Relaxed structures: Pn-3m SiC2N4(110) on F-43m SiGe(110)

1 cell of SiC2N4(110) on 3 of SiGe(110), with [001] along [1-1-2]; the film is strained by +2.0% and +2.0% in the plane and −2.8% along its normal. The learned potential PET-MAD placed the film on the substrate, for up to three pairs of terminations. DFT then relaxed up to 6 Å on each side of the interface, with the rest of the substrate held and the rest of the film rigid, and the same atoms of each slab alone.

The interface (16 C, 36 Ge, 6 H, 32 N and 44 Si atoms), relaxed in r2SCAN+rVV10:
134
Lattice="3.9106 5.5305 0 -7.8213 5.5305 0 0 0 53.76" pbc="T T F"
H -1.949 3.64 6.622
H 1.962 3.64 6.622
H -1.949 9.171 6.622
H 0.014 0.519 6.652
H -3.897 6.05 6.652
H 0.014 6.05 6.652
Si 0.007 1.399 7.859
Ge -1.948 2.748 7.874
Si -3.903 6.929 7.859
Si 0.007 6.929 7.859
Ge -5.858 8.278 7.874
Ge -1.948 8.278 7.874
Si -5.86 4.153 9.793
Si -1.95 4.153 9.793
Si 1.961 4.153 9.793
Ge -7.814 5.533 9.794
Ge -3.903 5.533 9.794
Ge 0.007 5.533 9.794
Si 0.003 1.384 11.747
Ge -1.952 2.767 11.749
Si -3.908 6.914 11.747
Si 0.003 6.914 11.747
Ge -5.862 8.297 11.749
Ge -1.952 8.297 11.749
Ge 0 0 13.703
Si -5.866 4.148 13.703
Si -1.955 4.148 13.703
Si 1.955 4.148 13.703
Ge -3.911 5.53 13.703
Ge 0 5.531 13.703
Si 0 1.383 15.658
Ge -1.955 2.765 15.658
Ge 1.955 2.765 15.658
Si -3.911 6.913 15.658
Si 0 6.913 15.658
Ge -1.955 8.296 15.658
Ge 0 0 17.613
Si -5.866 4.148 17.613
Si -1.955 4.148 17.613
Si 1.955 4.148 17.613
Ge -3.911 5.53 17.613
Ge 0 5.531 17.613
Si 0 1.383 19.569
Ge -1.955 2.765 19.569
Ge 1.955 2.765 19.569
Si -3.911 6.913 19.569
Si 0 6.913 19.569
Ge -1.955 8.296 19.569
Ge 0 0 21.524
Si -5.866 4.148 21.524
Si -1.955 4.148 21.524
Si 1.955 4.148 21.524
Ge -3.911 5.53 21.524
Ge 0 5.531 21.524
Si 0 1.383 23.479
Ge -1.955 2.765 23.479
Ge 1.955 2.765 23.479
Si -3.911 6.913 23.479
Si 0 6.913 23.479
Ge -1.955 8.296 23.479
Si -1.949 4.133 25.447
Si 1.94 4.132 25.422
Ge -0.009 5.539 25.445
Ge -3.913 11.022 25.406
Si -5.842 4.153 25.453
Ge -3.882 5.547 25.466
Ge -5.837 8.148 27.276
Si -0.038 1.295 27.383
Ge -1.899 2.796 27.445
Si -0.023 7.04 27.374
Si -3.804 6.909 27.458
Ge -1.958 8.454 27.506
Ge -0.246 5.225 28.842
Si 1.784 4.047 29.158
Ge -3.867 10.742 29.222
Ge -3.861 5.546 29.426
Si -2.039 3.931 29.612
Si -1.842 9.5 29.74
N 1.344 2.83 30.395
C 0.523 2.016 30.676
N -0.224 1.02 30.855
Si -3.11 6.477 31.55
N 0.976 6.236 31.644
C -0.224 6.436 31.721
N -1.403 6.654 31.734
Si 2.574 6.095 32.142
N -3.829 7.872 32.242
C -4.327 8.959 32.33
N 2.953 4.502 32.501
N -3.486 5.203 32.64
N -1.05 1.549 33.47
C -4.116 4.971 33.64
C -0.471 2.435 34.046
N 0.088 3.329 34.624
N -4.744 4.717 34.637
N 2.358 3.943 36.024
Si -5.282 3.961 36.026
Si 0.672 4.053 36.026
N 0.078 5.649 36.039
C -0.35 6.772 36.031
N -0.773 7.898 36.025
C -4.26 9.542 36.028
N -3.057 9.601 36.034
N 0.139 3.209 37.378
N -4.738 4.793 37.381
C -0.346 2.617 38.306
C -4.26 5.392 38.306
N -0.839 2.032 39.234
N -3.785 5.997 39.231
Si -1.371 1.196 40.591
N 3.138 5.133 40.59
N -1.553 6.709 40.59
Si -3.239 6.818 40.591
C -0.349 6.777 40.593
N 0.854 6.835 40.599
N -3.832 8.414 40.604
C -4.261 9.537 40.596
N -0.828 2.027 41.946
N -3.772 5.974 41.943
C -4.521 5.149 42.385
C -0.622 2.994 42.599
N -5.251 4.285 42.827
N -0.492 4.019 43.285
Si 0.904 4.562 44.022
N 2.189 3.563 44.079
C -4.415 9.114 44.343
Si -1.563 9.33 44.451
C -0.026 6.907 44.616
N -0.851 7.747 44.553
N -3.262 9.04 44.554
N 0.896 6.062 44.705
N -4.934 4.847 45.536
C -4.159 5.461 46.326
N -3.441 6.056 47.063

The strained slab of Pn-3m SiC2N4(110) alone (16 C, 32 N and 8 Si atoms), relaxed in r2SCAN+rVV10:
56
Lattice="3.9106 5.5305 0 -7.8213 5.5305 0 0 0 28.8" pbc="T T F"
N -4.504 6.337 6.514
N -6.983 6.394 6.525
C -5.742 6.363 6.538
C 0.131 6.334 6.606
N 1.367 6.275 6.583
N -1.107 6.391 6.595
Si 3.071 6.088 7.175
Si -2.801 6.614 7.163
N -2.884 8.287 7.478
C -3.765 9.12 7.477
N -4.646 9.952 7.514
N -0.902 1.537 8.546
N -2.808 5.626 8.539
C -0.301 2.358 9.202
C -3.689 5.117 9.205
N 0.24 3.202 9.86
N -4.552 4.604 9.862
Si -5.124 3.843 11.255
N 2.516 3.825 11.254
Si 0.83 3.934 11.256
N 0.236 5.53 11.268
C -0.192 6.654 11.26
N -0.615 7.78 11.254
C -4.102 9.424 11.257
N -2.899 9.482 11.263
N 0.297 3.09 12.607
N -4.58 4.674 12.61
C -0.188 2.498 13.535
C -4.101 5.274 13.535
N -0.681 1.913 14.463
N -3.627 5.879 14.46
Si -1.213 1.078 15.82
N 3.296 5.014 15.82
N -1.395 6.59 15.819
Si -3.081 6.699 15.821
C -0.191 6.659 15.822
N 1.012 6.717 15.829
N -3.674 8.295 15.834
C -4.103 9.419 15.826
N -0.67 1.909 17.176
N -3.614 5.856 17.173
C -4.363 5.031 17.615
C -0.464 2.876 17.829
N -5.093 4.166 18.056
N -0.334 3.9 18.514
N 2.347 3.445 19.308
Si 1.062 4.443 19.251
C -4.257 8.996 19.572
Si -1.405 9.212 19.681
C 0.132 6.789 19.845
N -0.693 7.628 19.783
N -3.104 8.922 19.784
N 1.054 5.943 19.935
N -4.776 4.729 20.765
C -4.001 5.342 21.556
N -3.283 5.938 22.292
